Relaxed point defects in In5SnSb3Te (P1)

Each is one defect in a periodic cell, named by the atoms that it adds and removes. Nearby atoms may have rearranged, and its site needn't be the most stable one. Unless it was free, the lattice is the bulk crystal's, which may come from another functional.

Sb in place of one Sn atom (In50Sb31Sn9Te10, charge +1), relaxed in r2SCAN+rVV10:
100
Lattice="-6.5511 -14.6709 -0.003 -3.2763 -7.2907 14.6324 -13.0968 7.3082 -7.3228" pbc="T T T"
In -16.468 -4.314 -5.837
In -13.222 2.945 -5.836
Sb -18.052 -6.574 -5.181
Sn -14.771 0.745 -5.176
In -16.417 -8.795 -4.46
In -13.179 -1.424 -4.492
Sb -14.762 -3.649 -3.689
Sb -11.508 3.701 -3.715
In -13.165 -5.912 -3.094
In -9.912 1.434 -3.096
Sb -11.586 -0.7 -2.26
Sb -14.852 -8.022 -2.238
In -13.126 -10.163 -1.575
In -16.402 -2.799 -1.555
In -9.842 -2.81 -1.574
In -19.667 -10.165 -1.549
Te -8.255 -12.401 -0.788
Te -18.083 -5.082 -0.822
Te -11.541 -5.066 -0.803
Te -4.983 -5.073 -0.797
Te -14.819 2.262 -0.804
Te -8.272 2.257 -0.802
In -16.385 -7.333 0.038
In -9.833 -7.319 0.018
In -3.275 -7.322 0.019
In -13.105 0.015 0.016
In -6.559 0.011 0.018
Sb -18.08 -9.498 0.668
Sb -11.545 -9.481 0.656
Sb -5.005 -9.488 0.652
Sb -14.803 -2.151 0.671
Sb -8.259 -2.152 0.658
Sb -1.706 -2.164 0.681
In -16.494 -11.682 1.493
In -9.973 -11.68 1.487
In -13.222 -4.344 1.494
In -6.673 -4.336 1.488
Sn -11.507 -13.888 2.138
Sn -14.761 -6.552 2.143
Sn -8.221 -6.542 2.135
Sn -11.483 0.777 2.13
In -19.73 -8.72 2.833
In -13.187 -8.728 2.844
In -6.624 -8.699 2.839
In -16.465 -1.386 2.838
In -9.901 -1.39 2.834
In -3.376 -1.385 2.839
Sb -14.768 -10.95 3.612
Sb -8.213 -10.924 3.577
Sb -11.481 -3.61 3.603
Sb -4.942 -3.611 3.609
In -19.733 -13.195 4.203
In -13.195 -13.211 4.232
In -16.465 -5.882 4.225
In -9.914 -5.879 4.232
In -3.366 -5.871 4.231
In -6.694 -13.19 4.275
Sb -8.303 -15.37 5.059
Sb -14.856 -15.349 5.062
Sb -18.129 -8.016 5.059
Sb -11.573 -8.02 5.063
Sb -5.033 -7.998 5.074
Sb -14.827 -0.668 5.058
In -13.125 -2.809 5.742
In -16.402 -10.126 5.753
In -9.843 -10.134 5.753
In -6.577 -2.791 5.753
Te -18.104 -12.397 6.518
Te -11.541 -12.384 6.509
Te -14.814 -5.058 6.509
Te -8.277 -5.039 6.522
In -16.368 -14.63 7.335
In -9.828 -14.623 7.334
In -13.104 -7.308 7.335
In -6.566 -7.29 7.344
Sb -11.522 -16.797 7.961
Sb -14.803 -9.476 7.972
Sb -8.254 -9.465 7.972
Sb -11.535 -2.119 7.96
In -13.216 -11.655 8.804
In -6.68 -11.653 8.807
In -9.959 -4.32 8.815
In -3.406 -4.318 8.807
Sn -14.751 -13.868 9.447
Sn -8.214 -13.865 9.451
Sn -11.492 -6.536 9.451
Sn -4.945 -6.524 9.457
In -13.171 -16.04 10.139
In -9.899 -8.7 10.149
Sb -14.757 -18.256 10.915
Sb -8.216 -18.25 10.908
Sb -11.484 -10.917 10.916
Sb -4.935 -10.926 10.919
In -9.91 -13.179 11.536
In -6.641 -5.858 11.547
Sb -11.584 -15.312 12.374
Sb -8.305 -7.99 12.385
In -9.855 -17.431 13.04
In -6.57 -10.099 13.061
In -3.314 -7.297 14.605

Te in place of one Sn atom (In50Sb30Sn9Te11, charge +2), relaxed in r2SCAN+rVV10:
100
Lattice="-6.5511 -14.6709 -0.003 -3.2763 -7.2907 14.6324 -13.0968 7.3082 -7.3228" pbc="T T T"
In -16.401 -4.223 -5.861
In -13.22 2.916 -5.847
Te -18.07 -6.567 -5.185
Sn -14.782 0.729 -5.17
In -13.174 -1.431 -4.497
In -16.353 -8.884 -4.427
Sb -14.752 -3.661 -3.654
Sb -11.534 3.687 -3.71
In -13.136 -5.927 -3.094
In -9.907 1.428 -3.097
Sb -11.591 -0.702 -2.26
Sb -14.849 -8.007 -2.214
In -13.127 -10.174 -1.578
In -9.836 -2.808 -1.579
In -19.664 -10.187 -1.519
In -16.407 -2.782 -1.54
Te -8.259 -12.388 -0.785
Te -18.072 -5.088 -0.823
Te -11.538 -5.061 -0.801
Te -4.98 -5.076 -0.796
Te -14.824 2.251 -0.801
Te -8.274 2.255 -0.802
In -9.835 -7.318 0.015
In -3.272 -7.321 0.01
In -13.105 0.012 0.017
In -6.564 0.009 0.011
In -16.39 -7.345 0.064
Sb -5.032 -9.481 0.642
Sb -18.079 -9.509 0.684
Sb -11.555 -9.475 0.654
Sb -14.799 -2.153 0.684
Sb -8.259 -2.152 0.654
Sb -1.721 -2.19 0.704
In -16.485 -11.688 1.496
In -9.997 -11.683 1.484
In -13.218 -4.349 1.497
In -6.674 -4.332 1.482
Sn -11.526 -13.887 2.138
Sn -8.228 -6.532 2.132
Sn -11.473 0.77 2.122
Sn -14.757 -6.552 2.154
In -19.731 -8.716 2.836
In -6.617 -8.674 2.845
In -16.475 -1.387 2.841
In -9.894 -1.393 2.831
In -3.407 -1.384 2.842
In -13.191 -8.733 2.851
Sb -14.77 -10.955 3.617
Sb -8.221 -10.9 3.554
Sb -11.472 -3.614 3.599
Sb -4.951 -3.619 3.612
In -19.726 -13.18 4.181
In -13.198 -13.211 4.24
In -16.469 -5.89 4.23
In -9.914 -5.884 4.24
In -3.367 -5.87 4.233
In -6.78 -13.165 4.368
Sb -14.796 -0.67 5.045
Sb -14.853 -15.354 5.057
Sb -8.315 -15.411 5.062
Sb -18.129 -8.024 5.058
Sb -11.571 -8.025 5.062
Sb -5.036 -7.99 5.082
In -13.123 -2.835 5.733
In -16.401 -10.126 5.755
In -9.843 -10.135 5.759
In -6.581 -2.796 5.756
Te -18.106 -12.413 6.514
Te -11.536 -12.387 6.504
Te -14.812 -5.071 6.506
Te -8.281 -5.038 6.526
In -16.348 -14.629 7.334
In -9.833 -14.621 7.341
In -13.102 -7.319 7.336
In -6.574 -7.29 7.351
Sb -11.529 -2.113 7.94
Sb -11.52 -16.802 7.956
Sb -14.801 -9.485 7.97
Sb -8.253 -9.467 7.971
In -13.203 -11.652 8.799
In -6.683 -11.652 8.811
In -9.96 -4.326 8.818
In -3.411 -4.321 8.803
Sn -14.733 -13.868 9.44
Sn -8.211 -13.866 9.449
Sn -11.492 -6.541 9.449
Sn -4.947 -6.523 9.457
In -13.165 -16.045 10.134
In -9.896 -8.702 10.147
Sb -14.754 -18.254 10.914
Sb -8.216 -18.248 10.893
Sb -11.483 -10.914 10.913
Sb -4.93 -10.933 10.92
In -9.907 -13.171 11.53
In -6.648 -5.865 11.542
Sb -11.585 -15.3 12.37
Sb -8.307 -7.993 12.385
In -9.86 -17.425 13.008
In -6.573 -10.102 13.052
In -3.385 -7.335 14.511

Sb in place of one Te atom (In50Sb31Sn10Te9, charge -1), relaxed in r2SCAN+rVV10:
100
Lattice="-6.5511 -14.6709 -0.003 -3.2763 -7.2907 14.6324 -13.0968 7.3082 -7.3228" pbc="T T T"
In -16.496 -4.364 -5.827
In -13.231 2.958 -5.821
Sn -18.039 -6.579 -5.184
Sn -14.763 0.742 -5.176
In -16.453 -8.75 -4.482
In -13.175 -1.423 -4.46
Sb -14.753 -3.657 -3.723
Sb -11.489 3.703 -3.715
In -9.921 1.431 -3.087
In -13.138 -5.873 -3
Sb -14.848 -8.022 -2.27
Sb -11.552 -0.713 -2.248
In -19.671 -10.154 -1.568
In -13.119 -10.127 -1.557
In -16.369 -2.818 -1.574
In -9.912 -2.913 -1.545
Te -8.267 -12.405 -0.804
Te -18.081 -5.074 -0.807
Sb -11.555 -5.081 -0.804
Te -5.004 -5.073 -0.798
Te -14.816 2.259 -0.805
Te -8.26 2.27 -0.806
In -6.561 -14.657 0.023
In -16.354 -7.324 0.019
In -3.287 -7.321 0.028
In -9.899 -7.23 -0.024
In -13.108 -0.009 0.006
In -6.561 0.013 0.029
Sb -8.265 -2.153 0.624
Sb -18.074 -9.487 0.653
Sb -11.502 -9.474 0.654
Sb -4.987 -9.492 0.659
Sb -14.801 -2.174 0.673
Sb -1.711 -2.156 0.664
In -13.153 -4.362 1.402
In -16.501 -11.684 1.489
In -9.954 -11.673 1.493
In -6.707 -4.343 1.494
Sn -11.49 -13.886 2.137
Sn -8.232 -6.58 2.1
Sn -14.752 -6.511 2.134
Sn -11.486 0.765 2.124
In -19.728 -8.725 2.826
In -13.184 -8.708 2.805
In -6.632 -8.715 2.837
In -16.456 -1.388 2.825
In -9.902 -1.415 2.816
In -3.367 -1.394 2.841
Sb -14.757 -10.937 3.597
Sb -8.21 -10.943 3.608
Sb -11.508 -3.616 3.593
Sb -4.948 -3.619 3.601
In -19.732 -13.217 4.209
In -13.196 -13.213 4.221
In -6.64 -13.211 4.231
In -16.465 -5.884 4.217
In -9.91 -5.869 4.198
In -3.368 -5.878 4.227
Sb -14.863 -15.352 5.045
Sb -11.582 -8.005 5.048
Sb -8.308 -15.348 5.065
Sb -18.134 -8.015 5.065
Sb -5.019 -8.022 5.064
Sb -14.855 -0.677 5.062
In -16.39 -10.125 5.748
In -9.858 -10.125 5.746
In -13.117 -2.793 5.744
In -6.578 -2.789 5.745
Te -18.092 -12.386 6.506
Te -11.551 -12.385 6.515
Te -8.271 -5.05 6.51
Te -14.821 -5.049 6.513
In -16.37 -14.634 7.328
In -9.837 -14.634 7.337
In -13.105 -7.306 7.33
In -6.55 -7.297 7.325
Sb -11.544 -16.799 7.974
Sb -14.804 -9.473 7.984
Sb -8.253 -9.462 7.967
Sb -11.532 -2.126 7.973
In -13.228 -11.673 8.83
In -6.678 -11.658 8.805
In -9.95 -4.318 8.807
In -3.405 -4.314 8.806
Sn -14.808 -13.859 9.473
Sn -8.225 -13.864 9.46
Sn -11.494 -6.53 9.454
Sn -4.946 -6.526 9.454
In -9.903 -8.703 10.147
In -13.182 -16.007 10.157
Sb -8.213 -18.259 10.916
Sb -14.766 -18.24 10.918
Sb -11.494 -10.901 10.93
Sb -4.944 -10.919 10.926
In -9.937 -13.182 11.539
In -6.647 -5.842 11.538
Sb -11.584 -15.322 12.399
Sb -8.306 -7.981 12.384
In -9.85 -17.431 13.059
In -6.585 -10.106 13.071

Sn in place of one Sb atom (In50Sb29Sn11Te10, charge -1), relaxed in r2SCAN+rVV10:
100
Lattice="-6.5511 -14.6709 -0.003 -3.2763 -7.2907 14.6324 -13.0968 7.3082 -7.3228" pbc="T T T"
In -16.433 -4.349 -5.793
In -13.233 2.969 -5.825
Sn -18.029 -6.545 -5.221
Sn -14.732 0.739 -5.175
In -16.463 -8.722 -4.491
In -13.192 -1.464 -4.464
Sn -14.738 -3.634 -3.724
Sb -11.479 3.711 -3.723
In -13.222 -5.851 -3.09
In -9.912 1.445 -3.082
Sb -14.832 -8.043 -2.268
Sb -11.571 -0.682 -2.267
In -19.668 -10.154 -1.576
In -13.124 -10.155 -1.569
In -16.367 -2.842 -1.637
In -9.863 -2.805 -1.563
Te -8.271 -12.402 -0.804
Te -18.101 -5.074 -0.799
Te -11.53 -5.081 -0.795
Te -4.994 -5.084 -0.799
Te -14.81 2.254 -0.81
Te -8.256 2.256 -0.79
In -6.563 -14.656 0.024
In -16.373 -7.322 -0.014
In -9.825 -7.315 0.027
In -3.28 -7.337 0.05
In -13.11 -0.013 0.009
In -6.554 0.006 0.029
Sb -14.841 -2.152 0.646
Sb -18.074 -9.488 0.652
Sb -11.529 -9.486 0.655
Sb -4.977 -9.516 0.659
Sb -8.254 -2.161 0.66
Sb -1.712 -2.147 0.656
In -16.503 -11.684 1.49
In -9.946 -11.672 1.499
In -13.234 -4.321 1.471
In -6.671 -4.347 1.496
Sn -11.486 -13.888 2.139
Sn -8.2 -6.565 2.139
Sn -14.765 -6.547 2.115
Sn -11.495 0.772 2.118
In -19.72 -8.726 2.833
In -13.183 -8.719 2.827
In -6.603 -8.722 2.841
In -16.451 -1.392 2.834
In -9.904 -1.389 2.833
In -3.353 -1.391 2.841
Sb -14.762 -10.943 3.6
Sb -8.199 -10.943 3.607
Sb -11.491 -3.612 3.594
Sb -4.927 -3.618 3.606
In -19.731 -13.219 4.209
In -13.191 -13.213 4.224
In -6.616 -13.215 4.213
In -16.464 -5.887 4.215
In -9.905 -5.871 4.211
In -3.362 -5.898 4.22
Sb -14.856 -15.35 5.065
Sb -8.296 -15.341 5.061
Sb -18.125 -8.022 5.075
Sb -11.567 -8.007 5.051
Sb -5.028 -8.016 5.09
Sb -14.856 -0.672 5.065
In -9.844 -10.129 5.745
In -13.118 -2.787 5.744
In -6.567 -2.792 5.743
In -16.388 -10.139 5.761
Te -18.094 -12.397 6.489
Te -11.541 -12.385 6.515
Te -14.816 -5.048 6.509
Te -8.276 -5.038 6.517
In -16.369 -14.622 7.346
In -9.826 -14.636 7.332
In -13.095 -7.299 7.325
In -6.563 -7.291 7.332
Sb -11.521 -16.812 7.967
Sb -14.796 -9.451 7.979
Sb -8.258 -9.466 7.981
Sb -11.53 -2.123 7.973
In -13.248 -11.668 8.809
In -6.68 -11.665 8.809
In -9.955 -4.313 8.812
In -3.394 -4.327 8.806
Sn -14.774 -13.881 9.491
Sn -8.225 -13.87 9.465
Sn -11.494 -6.527 9.456
Sn -4.947 -6.533 9.458
In -13.169 -16.04 10.14
In -9.917 -8.707 10.154
Sb -14.758 -18.257 10.918
Sb -8.213 -18.258 10.92
Sb -11.503 -10.925 10.924
Sb -4.943 -10.921 10.924
In -9.926 -13.19 11.549
In -6.645 -5.858 11.546
Sb -11.587 -15.33 12.382
Sb -8.307 -7.999 12.384
In -9.845 -17.431 13.07
In -6.579 -10.116 13.074

Sn in place of one Te atom (In50Sb30Sn11Te9, charge -2), relaxed in r2SCAN+rVV10:
100
Lattice="-6.5511 -14.6709 -0.003 -3.2763 -7.2907 14.6324 -13.0968 7.3082 -7.3228" pbc="T T T"
In -16.507 -4.352 -5.836
In -13.238 2.951 -5.826
Sn -18.041 -6.574 -5.186
Sn -14.763 0.731 -5.179
In -16.464 -8.749 -4.474
In -13.173 -1.428 -4.447
Sb -14.755 -3.673 -3.739
Sb -11.502 3.704 -3.721
In -9.929 1.436 -3.092
In -13.122 -5.865 -2.95
Sb -14.855 -8.028 -2.279
Sb -11.535 -0.713 -2.247
In -19.666 -10.152 -1.562
In -16.345 -2.822 -1.574
In -13.117 -10.12 -1.544
In -9.948 -2.971 -1.54
Te -8.265 -12.407 -0.807
Te -18.075 -5.079 -0.805
Sn -11.567 -5.088 -0.805
Te -5.004 -5.07 -0.799
Te -14.815 2.263 -0.805
Te -8.262 2.268 -0.806
In -9.938 -7.194 -0.054
In -6.564 -14.659 0.024
In -16.329 -7.326 0.028
In -3.3 -7.325 0.031
In -13.114 -0.027 -0.005
In -6.556 0.015 0.039
Sb -8.26 -2.15 0.595
Sb -18.065 -9.486 0.658
Sb -11.484 -9.483 0.662
Sb -5.008 -9.493 0.651
Sb -14.81 -2.182 0.697
Sb -1.717 -2.16 0.663
In -13.111 -4.363 1.363
In -16.507 -11.696 1.492
In -9.952 -11.682 1.5
In -6.733 -4.349 1.493
Sn -11.48 -13.892 2.147
Sn -8.242 -6.607 2.077
Sn -14.749 -6.475 2.149
Sn -11.487 0.746 2.114
In -19.729 -8.723 2.823
In -13.191 -8.695 2.787
In -6.628 -8.709 2.849
In -16.473 -1.378 2.826
In -9.9 -1.44 2.794
In -3.37 -1.406 2.847
Sb -14.757 -10.932 3.594
Sb -8.21 -10.942 3.614
Sb -11.526 -3.617 3.607
Sb -4.957 -3.631 3.596
In -19.727 -13.231 4.202
In -13.195 -13.208 4.22
In -6.635 -13.207 4.235
In -16.478 -5.898 4.225
In -9.904 -5.863 4.18
In -3.366 -5.881 4.226
Sb -14.863 -15.357 5.022
Sb -11.586 -7.999 5.04
Sb -8.305 -15.349 5.064
Sb -18.145 -8.026 5.074
Sb -5.006 -8.03 5.071
Sb -14.862 -0.68 5.062
In -9.864 -10.117 5.743
In -6.576 -2.788 5.744
In -16.385 -10.125 5.752
In -13.113 -2.787 5.758
Te -18.095 -12.386 6.5
Te -11.55 -12.382 6.518
Te -14.821 -5.049 6.514
Te -8.274 -5.047 6.509
In -16.36 -14.637 7.309
In -9.833 -14.632 7.336
In -13.101 -7.309 7.328
In -6.545 -7.289 7.32
Sb -11.547 -16.791 7.977
Sb -14.801 -9.475 7.989
Sb -8.245 -9.457 7.958
Sb -11.534 -2.116 7.985
In -13.228 -11.682 8.847
In -6.677 -11.656 8.8
In -9.952 -4.31 8.811
In -3.411 -4.311 8.802
Sn -14.847 -13.85 9.476
Sn -8.228 -13.858 9.465
Sn -11.494 -6.523 9.453
Sn -4.961 -6.515 9.462
In -9.894 -8.696 10.134
In -13.188 -15.979 10.156
Sb -8.204 -18.269 10.904
Sb -14.769 -18.223 10.921
Sb -11.484 -10.877 10.928
Sb -4.948 -10.922 10.928
In -9.953 -13.174 11.534
In -6.66 -5.826 11.542
Sb -11.584 -15.328 12.402
Sb -8.309 -7.974 12.382
In -9.847 -17.431 13.034
In -6.592 -10.103 13.066
